Relaxed structures from a DFT study of interstitial H at the metastable form of the coincidence interface of tetragonal MoSi2(110) with O-terminated α-quartz SiO2(0001)

They can include metastable forms and reference structures, such as a clean host or a free molecule. Learned potentials proposed many of the starting structures, and made any amorphous part.

A periodic cell (HMo47O84Si129), relaxed in r2SCAN with the first 48 atoms held:
261
Lattice="13.5521 0 0 6.7438 11.755 0 -0.3492 -0.0214 22.9423" pbc="T T T"
Si 16.511 5.204 0.283
Si 14.201 8.97 0.311
Si 11.928 5.315 0.405
Si 16.348 10.415 0.366
Si 7.39 2.471 0.475
Si 7.372 5.053 0.524
Si 7.349 10.39 0.49
Si 11.913 10.464 0.505
Si 9.685 6.475 0.552
Si 2.932 2.704 0.697
Mo 14.153 3.912 0.733
Mo 16.514 7.814 0.707
Mo 9.684 11.626 0.666
Mo 9.665 3.846 0.772
Si 14.214 6.468 0.814
Mo 7.365 7.794 0.77
Mo 11.899 7.837 0.845
Mo 18.674 11.575 0.752
Mo 14.141 11.664 0.805
Si 5.2 1.276 0.875
Si 9.543 1.252 0.949
Mo 5.162 3.832 0.851
Si 5.188 6.374 0.884
Si 9.77 9.127 0.893
Si 18.676 9.068 0.992
Si 13.552 1.611 1.136
Si 11.629 4.915 20.429
Si 16.412 6.561 20.674
Si 6.897 3.696 20.789
Si 12.889 10.057 20.752
Si 10.749 0.169 20.889
Si 2.037 1.526 20.91
O 11.441 3.391 20.943
Si 7.869 8.209 20.998
O 2.691 5.187 21.535
O 13.506 8.804 21.571
O 2.252 0.127 21.681
O 7.321 2.45 21.734
O 11.479 5.898 21.707
O 16.265 7.817 21.652
O 6.627 4.956 21.784
O 17.121 10.687 21.896
O 12.354 11.065 21.929
O 11.217 1.247 22.045
O 7.086 9.258 22.014
O 1.825 2.641 22.101
O 8.364 7.029 22.054
Si 11.406 2.902 22.54
Mo 1.795 1.877 2.915
Si 8.57 3.197 2.941
Si 10.8 4.496 2.886
Si 15.303 4.522 2.926
Si 15.346 7.138 2.947
Si 13.054 8.446 2.944
Si 8.546 11.028 2.918
Si 13.062 11.012 2.929
Si 17.542 11.027 2.919
Si 8.526 0.545 3.036
Si 4.022 0.555 2.973
Mo 6.283 1.882 3.043
Mo 10.826 1.866 3.013
Si 4.043 3.221 2.994
Si 13.043 3.301 2.955
Si 6.297 4.474 2.957
Mo 4.029 5.823 3.043
Mo 8.55 5.82 2.968
Mo 13.068 5.834 2.993
Si 6.306 7.108 3.005
Si 10.815 7.123 2.972
Si 8.508 8.402 2.963
Si 17.527 8.412 3.047
Mo 6.291 9.718 3.043
Mo 15.318 9.72 3.042
Si 13.066 0.462 3.094
Mo 10.781 9.738 3.051
Si 0.664 1.25 5.239
Si 5.182 1.238 5.217
Si 9.712 1.25 5.232
Si 2.886 2.538 5.22
Si 11.935 2.548 5.239
Mo 14.196 3.838 5.227
Mo 9.687 3.852 5.239
Si 7.44 5.157 5.222
Si 11.936 5.159 5.241
Si 9.657 6.441 5.211
Si 5.143 6.451 5.236
Si 14.169 6.458 5.218
Si 9.672 9.073 5.228
Si 14.194 9.083 5.224
Si 16.42 10.369 5.234
Mo 9.643 11.7 5.242
Si 7.429 2.545 5.254
Mo 5.161 3.848 5.259
Si 2.894 5.158 5.254
Mo 7.413 7.756 5.265
Mo 11.929 7.761 5.253
Mo 16.437 7.767 5.284
Si 5.158 9.074 5.253
Si 7.405 10.359 5.266
Si 11.922 10.369 5.257
Mo 14.176 11.683 5.27
Mo 18.695 11.681 5.257
Si 4.024 0.572 7.459
Si 8.558 0.602 7.478
Si 13.05 0.587 7.501
Mo 1.766 1.893 7.489
Mo 6.305 1.89 7.509
Mo 10.8 1.895 7.476
Si 4.044 3.207 7.489
Si 8.585 3.206 7.539
Si 6.288 4.497 7.511
Si 15.32 4.49 7.547
Mo 4.023 5.815 7.499
Mo 8.558 5.789 7.521
Mo 13.062 5.789 7.52
Si 6.292 7.104 7.522
Si 10.814 7.104 7.471
Si 15.31 7.127 7.492
Si 8.536 8.402 7.513
Si 13.081 8.43 7.518
Si 17.577 8.415 7.521
Mo 6.267 9.709 7.497
Mo 10.784 9.716 7.49
Si 8.514 11.02 7.516
Si 13.039 11.033 7.524
Si 17.564 11.036 7.502
Si 13.057 3.187 7.552
Si 10.816 4.466 7.584
Mo 15.28 9.725 7.564
Mo 5.146 3.845 9.637
Si 0.613 1.244 9.708
Si 5.098 1.256 9.672
Si 9.754 1.315 9.711
Si 2.924 2.457 9.686
Si 9.713 6.452 9.716
Si 14.217 6.475 9.71
Mo 7.446 7.71 9.728
Mo 12.008 7.792 9.712
Mo 16.417 7.837 9.738
Si 16.402 10.476 9.709
Mo 9.581 11.653 9.689
Mo 14.104 11.712 9.738
Mo 18.696 11.727 9.685
Si 7.36 2.578 9.781
Mo 14.303 3.819 9.818
Si 7.466 5.11 9.763
Si 12.045 5.059 9.835
Si 2.97 5.215 9.78
Si 5.126 6.439 9.766
Si 9.704 9.04 9.769
Si 5.204 9.113 9.803
Si 7.338 10.308 9.783
Si 11.842 10.386 9.761
Mo 9.731 3.851 9.854
Mo 14.183 9.14 10.409
Mo 12.009 2.34 10.871
H 11.753 0.529 11.387
Si 6.686 0.569 11.946
Si 15.518 3.892 11.928
Si 8.87 11.373 11.946
O 9.794 3.733 11.976
Si 7.497 6.798 11.962
Si 16.631 8.681 11.96
Si 12.283 7.6 12.053
O 3.397 3.175 12.404
O 5.327 1.273 12.545
O 0.794 0.115 12.749
O 12.582 2.19 12.74
O 15.454 9.618 12.688
O 8.531 5.903 12.851
O 6.108 6.751 12.862
O 13.496 6.924 12.897
O 17.924 8.844 12.941
O 9.484 10.206 12.884
O 15.189 4.848 13.198
O 11.221 8.111 13.162
O 7.571 0.24 13.275
Si 9.247 4.48 13.278
Si 4.404 2.331 13.381
Si 13.337 1.057 13.624
Si 5.379 7.867 13.78
Si 14.255 5.946 13.938
Si 10.334 9.265 13.864
Si 15.098 10.709 13.881
O 5.435 3.316 14.132
O 8.11 3.604 14.098
O 10.477 4.834 14.29
O 12.263 0.132 14.424
O 3.431 1.501 14.378
O 6.558 8.768 14.425
O 11.374 10.234 14.629
O 16.44 11.218 14.583
O 14.321 1.779 14.699
O 13.125 5.187 14.784
O 15.279 6.865 14.795
O 4.433 7.123 14.849
O 9.257 8.489 14.77
O 14.059 9.978 14.871
Si 6.786 3.494 15.032
Si 2.209 1.755 15.43
Si 11.631 5.027 15.399
Si 17.758 11.654 15.425
Si 7.803 8.633 15.461
Si 12.636 10.148 15.639
Si 16.618 6.995 15.705
O 6.591 4.864 15.866
O 6.878 2.225 16.048
O 2.418 3.211 16.071
O 10.703 1.266 16.233
O 11.315 6.386 16.229
O 7.585 7.305 16.318
O 7.831 9.968 16.343
O 11.714 3.729 16.358
O 2.28 0.581 16.536
O 12.438 8.833 16.53
O 18.055 10.448 16.474
O 12.637 11.524 16.465
O 3.247 5.672 16.591
O 16.447 8.327 16.602
Si 7.165 5.898 16.963
Si 6.453 1.117 17.156
Si 11.164 2.474 17.21
Si 2.594 4.335 17.207
Si 11.871 7.505 17.253
Si 8.419 11.073 17.348
Si 17.26 9.432 17.47
O 8.504 5.251 17.592
O 14.687 4.715 17.789
O 7.794 0.704 17.976
O 9.872 2.994 18.04
O 5.991 6.221 18.023
O 13.14 6.91 18.045
O 5.258 1.677 18.098
O 12.34 1.924 18.188
O 10.627 7.975 18.185
O 7.154 11.546 18.219
O 3.607 3.776 18.316
O 16.161 10.295 18.302
O 9.602 10.441 18.254
O 4.804 8.649 18.38
Si 9.245 4.339 18.694
Si 14.063 5.823 18.798
Si 15.225 11.423 19.012
Si 13.132 0.847 19.104
Si 4.429 2.643 19.11
Si 5.444 7.319 19.084
Si 10.247 9.237 19.128
O 10.466 5.201 19.332
O 15.286 6.591 19.503
O 8.123 3.954 19.779
O 13.11 5.034 19.82
O 11.618 9.707 19.824
O 14.035 10.729 19.84
O 18.787 11.724 19.946
O 9.459 0.527 19.996
O 3.345 1.818 19.99
O 5.514 3.386 20.031
O 4.326 6.598 19.974
O 6.754 7.735 19.951
O 0.659 1.591 20.051
O 9.151 8.791 20.236

A periodic cell (HMo47O84Si129), relaxed in r2SCAN with the first 48 atoms held:
261
Lattice="13.5521 0 0 6.7438 11.755 0 -0.3492 -0.0214 22.9423" pbc="T T T"
Si 16.511 5.204 0.283
Si 14.201 8.97 0.311
Si 11.928 5.315 0.405
Si 16.348 10.415 0.366
Si 7.39 2.471 0.475
Si 7.372 5.053 0.524
Si 7.349 10.39 0.49
Si 11.913 10.464 0.505
Si 9.685 6.475 0.552
Si 2.932 2.704 0.697
Mo 14.153 3.912 0.733
Mo 16.514 7.814 0.707
Mo 9.684 11.626 0.666
Mo 9.665 3.846 0.772
Si 14.214 6.468 0.814
Mo 7.365 7.794 0.77
Mo 11.899 7.837 0.845
Mo 18.674 11.575 0.752
Mo 14.141 11.664 0.805
Si 5.2 1.276 0.875
Si 9.543 1.252 0.949
Mo 5.162 3.832 0.851
Si 5.188 6.374 0.884
Si 9.77 9.127 0.893
Si 18.676 9.068 0.992
Si 13.552 1.611 1.136
Si 11.629 4.915 20.429
Si 16.412 6.561 20.674
Si 6.897 3.696 20.789
Si 12.889 10.057 20.752
Si 10.749 0.169 20.889
Si 2.037 1.526 20.91
O 11.441 3.391 20.943
Si 7.869 8.209 20.998
O 2.691 5.187 21.535
O 13.506 8.804 21.571
O 2.252 0.127 21.681
O 7.321 2.45 21.734
O 11.479 5.898 21.707
O 16.265 7.817 21.652
O 6.627 4.956 21.784
O 17.121 10.687 21.896
O 12.354 11.065 21.929
O 11.217 1.247 22.045
O 7.086 9.258 22.014
O 1.825 2.641 22.101
O 8.364 7.029 22.054
Si 11.406 2.902 22.54
Mo 1.794 1.882 2.917
Si 8.57 3.204 2.942
Si 10.8 4.501 2.887
Si 15.303 4.527 2.926
Si 15.345 7.145 2.946
Si 13.054 8.452 2.946
Si 8.546 11.034 2.921
Si 13.063 11.018 2.933
Si 17.542 11.033 2.918
Si 4.023 0.56 2.975
Si 8.527 0.551 3.039
Mo 6.283 1.889 3.043
Mo 10.828 1.871 3.019
Si 4.042 3.226 2.995
Si 13.042 3.305 2.957
Si 6.297 4.479 2.958
Mo 4.029 5.829 3.042
Mo 8.551 5.825 2.972
Mo 13.067 5.839 2.993
Si 6.307 7.113 3.005
Si 10.816 7.129 2.974
Si 8.509 8.408 2.965
Si 17.526 8.419 3.046
Mo 6.291 9.727 3.043
Mo 15.319 9.728 3.042
Si 13.065 0.471 3.098
Mo 10.782 9.743 3.052
Si 5.183 1.248 5.219
Si 0.664 1.261 5.245
Si 9.712 1.263 5.235
Si 2.887 2.547 5.222
Si 11.935 2.561 5.249
Mo 14.196 3.849 5.226
Mo 9.689 3.861 5.245
Si 7.44 5.167 5.224
Si 11.936 5.171 5.243
Si 5.144 6.462 5.235
Si 9.658 6.454 5.215
Si 14.169 6.47 5.213
Si 5.159 9.084 5.25
Si 9.675 9.082 5.233
Si 14.194 9.097 5.23
Si 16.422 10.383 5.242
Mo 9.645 11.71 5.243
Si 7.431 2.555 5.256
Mo 5.162 3.858 5.257
Si 2.893 5.169 5.252
Mo 7.414 7.767 5.264
Mo 11.93 7.771 5.255
Mo 16.438 7.777 5.276
Si 7.409 10.369 5.266
Si 11.924 10.38 5.263
Mo 14.177 11.698 5.27
Mo 18.695 11.694 5.271
Si 4.026 0.584 7.461
Si 8.565 0.623 7.489
Si 13.047 0.599 7.514
Mo 1.765 1.907 7.492
Mo 6.305 1.906 7.505
Mo 10.807 1.921 7.498
Si 4.043 3.221 7.489
Si 8.582 3.22 7.548
Si 6.287 4.511 7.509
Si 15.321 4.503 7.539
Mo 4.023 5.827 7.49
Mo 8.556 5.808 7.522
Mo 13.067 5.806 7.52
Si 6.289 7.117 7.53
Si 10.816 7.122 7.482
Si 15.309 7.138 7.477
Si 8.533 8.415 7.52
Si 13.082 8.447 7.529
Si 17.578 8.434 7.504
Mo 6.274 9.714 7.49
Mo 10.787 9.728 7.498
Mo 15.278 9.754 7.548
Si 8.517 11.033 7.518
Si 13.044 11.049 7.535
Si 17.574 11.064 7.522
Si 13.057 3.205 7.564
Si 10.814 4.491 7.577
Mo 5.14 3.864 9.637
Mo 11.96 -0.009 9.68
Si 0.605 1.267 9.713
Si 5.101 1.273 9.669
Si 2.924 2.475 9.687
Si 9.698 6.467 9.73
Si 14.223 6.508 9.714
Mo 7.43 7.727 9.743
Mo 12.013 7.804 9.735
Mo 16.383 7.883 9.679
Si 16.413 10.486 9.714
Mo 9.583 11.669 9.689
Mo 14.114 11.739 9.745
Si 9.789 1.3 9.776
Si 7.361 2.59 9.777
Mo 14.297 3.841 9.824
Mo 9.721 3.878 9.835
Si 7.449 5.129 9.761
Si 12.04 5.088 9.814
Si 2.968 5.246 9.774
Si 5.09 6.474 9.778
Si 5.168 9.129 9.788
Si 9.709 9.051 9.771
Si 7.333 10.325 9.764
Si 11.865 10.391 9.774
Mo 14.266 9.152 10.457
Mo 11.984 2.462 10.805
Si 6.674 0.572 11.949
Si 15.492 3.894 11.946
Si 8.861 11.31 11.934
O 9.839 3.728 11.972
Si 7.45 6.785 11.979
Si 12.287 7.548 12.077
Si 16.511 8.379 12.129
O 3.383 3.179 12.386
O 5.312 1.28 12.534
O 12.444 1.93 12.615
O 15.357 9.562 12.622
O 7.497 11.722 12.741
O 8.482 5.853 12.83
O 17.95 8.854 12.83
O 9.511 10.134 12.832
O 6.071 6.732 12.889
O 13.508 6.893 12.924
H 16.161 7.186 12.915
O 15.167 4.806 13.248
O 11.216 8.038 13.191
O 7.517 0.181 13.284
Si 9.209 4.439 13.263
Si 4.37 2.319 13.372
Si 13.286 0.931 13.579
Si 5.32 7.886 13.759
Si 15.058 10.636 13.845
Si 10.324 9.212 13.859
O 8.055 3.54 14.038
Si 14.21 5.889 13.988
O 5.385 3.293 14.157
O 3.378 1.48 14.342
O 10.379 4.803 14.335
O 6.515 8.752 14.435
O 12.245 0.043 14.452
O 16.413 11.142 14.538
O 14.273 1.75 14.587
O 11.356 10.195 14.618
O 13.027 5.1 14.725
O 4.336 7.178 14.829
O 9.219 8.471 14.757
O 14.041 9.916 14.869
Si 6.761 3.448 15.02
O 15.145 6.74 14.995
Si 2.137 1.725 15.376
Si 11.566 4.974 15.408
Si 17.71 11.578 15.416
Si 7.766 8.595 15.456
Si 12.619 10.101 15.63
Si 16.574 6.939 15.745
O 6.596 4.813 15.867
O 6.863 2.176 16.032
O 2.326 3.17 16.048
O 10.661 1.191 16.236
O 11.667 3.661 16.344
O 11.297 6.329 16.259
O 7.571 7.252 16.293
O 7.795 9.906 16.372
O 2.198 0.539 16.47
O 12.403 8.788 16.517
O 17.996 10.37 16.46
O 12.628 11.476 16.461
O 3.315 5.588 16.566
O 16.4 8.238 16.691
Si 7.168 5.852 16.959
Si 6.459 1.066 17.147
Si 11.132 2.407 17.205
Si 2.592 4.286 17.182
Si 11.854 7.466 17.262
Si 8.4 11.037 17.335
Si 17.238 9.369 17.495
O 8.515 5.211 17.578
O 14.709 4.718 17.79
O 7.815 0.654 17.942
O 6.01 6.18 18.037
O 5.286 1.619 18.123
O 9.863 2.947 18.058
O 13.134 6.893 18.051
O 12.331 1.873 18.168
O 10.621 7.952 18.202
O 9.615 10.431 18.222
O 7.162 11.511 18.242
O 3.607 3.689 18.268
O 16.168 10.249 18.346
O 4.821 8.616 18.381
Si 9.251 4.31 18.693
Si 14.07 5.815 18.8
Si 15.234 11.401 19.013
Si 13.137 0.825 19.106
Si 4.445 2.604 19.107
Si 5.456 7.287 19.087
Si 10.247 9.234 19.121
O 10.472 5.181 19.32
O 15.283 6.594 19.508
O 8.129 3.953 19.788
O 13.115 5.025 19.824
O 11.616 9.706 19.822
O 14.033 10.736 19.848
O 9.463 0.523 19.988
O 0.664 1.59 20.04
O 3.36 1.804 20.007
O 5.52 3.383 20.015
O 4.327 6.579 19.976
O 6.758 7.715 19.958
O 18.795 11.713 19.961
O 9.142 8.806 20.231

A periodic cell (HMo47O84Si129), relaxed in r2SCAN with the first 48 atoms held:
261
Lattice="13.5521 0 0 6.7438 11.755 0 -0.3492 -0.0214 22.9423" pbc="T T T"
Si 16.511 5.204 0.283
Si 14.201 8.97 0.311
Si 11.928 5.315 0.405
Si 16.348 10.415 0.366
Si 7.39 2.471 0.475
Si 7.372 5.053 0.524
Si 7.349 10.39 0.49
Si 11.913 10.464 0.505
Si 9.685 6.475 0.552
Si 2.932 2.704 0.697
Mo 14.153 3.912 0.733
Mo 16.514 7.814 0.707
Mo 9.684 11.626 0.666
Mo 9.665 3.846 0.772
Si 14.214 6.468 0.814
Mo 7.365 7.794 0.77
Mo 11.899 7.837 0.845
Mo 18.674 11.575 0.752
Mo 14.141 11.664 0.805
Si 5.2 1.276 0.875
Si 9.543 1.252 0.949
Mo 5.162 3.832 0.851
Si 5.188 6.374 0.884
Si 9.77 9.127 0.893
Si 18.676 9.068 0.992
Si 13.552 1.611 1.136
Si 11.629 4.915 20.429
Si 16.412 6.561 20.674
Si 6.897 3.696 20.789
Si 12.889 10.057 20.752
Si 10.749 0.169 20.889
Si 2.037 1.526 20.91
O 11.441 3.391 20.943
Si 7.869 8.209 20.998
O 2.691 5.187 21.535
O 13.506 8.804 21.571
O 2.252 0.127 21.681
O 7.321 2.45 21.734
O 11.479 5.898 21.707
O 16.265 7.817 21.652
O 6.627 4.956 21.784
O 17.121 10.687 21.896
O 12.354 11.065 21.929
O 11.217 1.247 22.045
O 7.086 9.258 22.014
O 1.825 2.641 22.101
O 8.364 7.029 22.054
Si 11.406 2.902 22.54
Mo 1.792 1.873 2.916
Si 8.566 3.193 2.942
Si 10.796 4.49 2.887
Si 15.301 4.517 2.927
Si 15.345 7.135 2.947
Si 13.053 8.443 2.942
Si 8.543 11.026 2.918
Si 13.062 11.011 2.932
Si 17.539 11.023 2.916
Si 8.525 0.542 3.039
Si 4.021 0.552 2.974
Mo 6.28 1.879 3.046
Mo 10.824 1.859 3.022
Si 4.04 3.217 2.995
Si 13.039 3.295 2.957
Si 6.294 4.469 2.959
Mo 4.028 5.818 3.042
Mo 8.547 5.813 2.97
Mo 13.064 5.829 2.99
Si 6.303 7.103 3.004
Si 10.813 7.12 2.97
Si 8.505 8.398 2.961
Si 17.524 8.409 3.047
Mo 6.287 9.717 3.044
Mo 10.779 9.735 3.049
Mo 15.317 9.718 3.041
Si 13.062 0.462 3.096
Si 0.659 1.244 5.244
Si 5.179 1.232 5.223
Si 9.703 1.243 5.242
Si 2.882 2.53 5.222
Si 11.928 2.54 5.25
Mo 9.681 3.839 5.245
Mo 14.193 3.83 5.225
Si 7.433 5.145 5.223
Si 11.931 5.151 5.234
Si 5.138 6.443 5.235
Si 9.651 6.433 5.206
Si 14.167 6.451 5.212
Mo 11.924 7.754 5.247
Si 5.154 9.065 5.249
Si 9.666 9.064 5.219
Si 14.191 9.075 5.219
Si 16.419 10.366 5.241
Mo 9.639 11.695 5.242
Si 7.424 2.534 5.265
Mo 5.157 3.837 5.264
Si 2.89 5.151 5.254
Mo 7.407 7.748 5.26
Mo 16.434 7.759 5.279
Si 7.403 10.351 5.263
Si 11.92 10.364 5.254
Mo 14.171 11.682 5.275
Mo 18.691 11.677 5.271
Si 4.017 0.563 7.46
Si 8.549 0.581 7.523
Si 13.036 0.575 7.517
Mo 1.755 1.886 7.495
Mo 6.3 1.871 7.535
Mo 10.795 1.895 7.505
Si 4.037 3.195 7.494
Si 6.277 4.484 7.516
Si 15.313 4.482 7.54
Mo 4.016 5.807 7.499
Mo 8.547 5.779 7.512
Mo 13.061 5.776 7.498
Si 6.285 7.091 7.522
Si 10.801 7.089 7.454
Si 15.304 7.125 7.495
Si 8.527 8.388 7.508
Si 13.085 8.419 7.521
Si 17.574 8.404 7.516
Mo 6.27 9.689 7.491
Mo 10.774 9.703 7.476
Mo 15.292 9.718 7.532
Si 8.503 11.012 7.506
Si 13.043 11.025 7.521
Si 17.569 11.037 7.516
Si 8.573 3.19 7.552
Si 13.05 3.178 7.556
Si 10.807 4.462 7.567
Mo 5.132 3.83 9.644
Si 0.573 1.244 9.716
Si 5.068 1.23 9.691
Si 2.906 2.445 9.69
Si 9.698 6.425 9.714
Si 14.209 6.426 9.707
Mo 7.44 7.694 9.731
Mo 11.975 7.744 9.683
Mo 16.42 7.823 9.733
Si 11.784 10.355 9.701
Si 16.39 10.454 9.691
Mo 9.558 11.641 9.682
Mo 18.686 11.715 9.683
Si 9.787 1.275 9.782
Si 7.354 2.593 9.833
Mo 9.72 3.844 9.822
Mo 14.287 3.815 9.827
Si 7.456 5.105 9.76
Si 12.027 5.066 9.794
Si 2.969 5.211 9.777
Si 5.125 6.422 9.776
Si 9.684 9.01 9.763
Si 5.195 9.104 9.791
Si 7.329 10.303 9.769
Mo 14.066 11.701 9.81
Mo 14.133 9.064 10.245
Mo 11.95 2.468 10.826
H 13.821 10.552 11.289
Si 6.762 0.824 11.949
Si 15.52 3.912 11.93
Si 8.844 11.357 11.933
O 9.936 3.687 11.977
Si 7.555 6.765 11.963
Si 12.363 7.735 12.042
Si 16.678 8.748 11.96
O 3.412 3.221 12.406
O 5.361 1.354 12.604
O 0.737 0.036 12.72
O 12.434 1.991 12.651
O 8.638 5.867 12.787
O 15.693 9.765 12.788
O 6.211 6.693 12.922
O 13.521 6.963 12.879
O 18.048 8.79 12.85
O 9.492 10.235 12.893
O 7.706 0.405 13.21
O 15.214 4.901 13.178
O 11.311 8.239 13.164
Si 9.319 4.442 13.257
Si 4.405 2.402 13.415
Si 13.29 0.987 13.591
Si 5.427 7.83 13.771
Si 14.267 5.985 13.923
Si 10.333 9.298 13.882
Si 15.139 10.84 13.878
O 8.12 3.6 14.037
O 5.429 3.385 14.18
O 10.495 4.8 14.329
O 3.419 1.558 14.384
O 12.259 0.075 14.454
O 6.563 8.751 14.461
O 14.296 1.783 14.601
O 13.14 5.196 14.748
O 9.25 8.444 14.711
O 13.98 10.092 14.716
O 11.275 10.279 14.745
O 15.273 6.892 14.81
O 4.426 7.115 14.809
O 16.375 11.341 14.76
Si 6.822 3.546 15.021
Si 2.159 1.803 15.395
Si 11.663 5.07 15.408
Si 7.833 8.649 15.463
Si 17.769 11.697 15.492
Si 12.636 10.21 15.618
Si 16.628 7.014 15.694
O 6.676 4.944 15.818
O 2.332 3.273 16.018
O 6.913 2.3 16.07
O 10.802 1.351 16.245
O 11.363 6.47 16.173
O 7.912 10.023 16.28
O 11.764 3.829 16.439
O 7.628 7.378 16.407
O 12.679 11.585 16.442
O 2.233 0.666 16.538
O 12.549 8.883 16.52
O 18.07 10.5 16.547
O 3.252 5.694 16.59
O 16.482 8.356 16.582
Si 7.196 5.941 16.974
Si 6.484 1.167 17.156
Si 11.213 2.545 17.247
Si 2.574 4.358 17.184
Si 11.908 7.573 17.224
Si 8.421 11.123 17.332
Si 17.265 9.448 17.491
O 8.518 5.276 17.611
O 14.68 4.751 17.784
O 7.814 0.732 17.983
O 5.991 6.224 18.014
O 5.278 1.696 18.101
O 9.891 3.02 18.054
O 13.125 6.94 18.066
O 10.637 8.06 18.113
O 12.369 1.98 18.235
O 7.126 11.552 18.187
O 3.591 3.754 18.269
O 16.145 10.288 18.32
O 9.591 10.508 18.27
O 4.799 8.651 18.401
Si 9.249 4.356 18.708
Si 14.054 5.846 18.802
Si 15.221 11.433 19.017
Si 13.132 0.849 19.104
Si 4.426 2.655 19.101
Si 5.442 7.313 19.087
Si 10.238 9.275 19.111
O 10.462 5.225 19.347
O 15.278 6.606 19.512
O 8.124 3.954 19.782
O 13.108 5.038 19.817
O 11.607 9.713 19.834
O 14.022 10.743 19.836
O 18.781 11.726 19.936
O 9.455 0.531 20.006
O 3.345 1.832 19.99
O 5.507 3.406 20.026
O 4.323 6.583 19.968
O 6.747 7.722 19.963
O 0.664 1.572 20.055
O 9.139 8.785 20.203
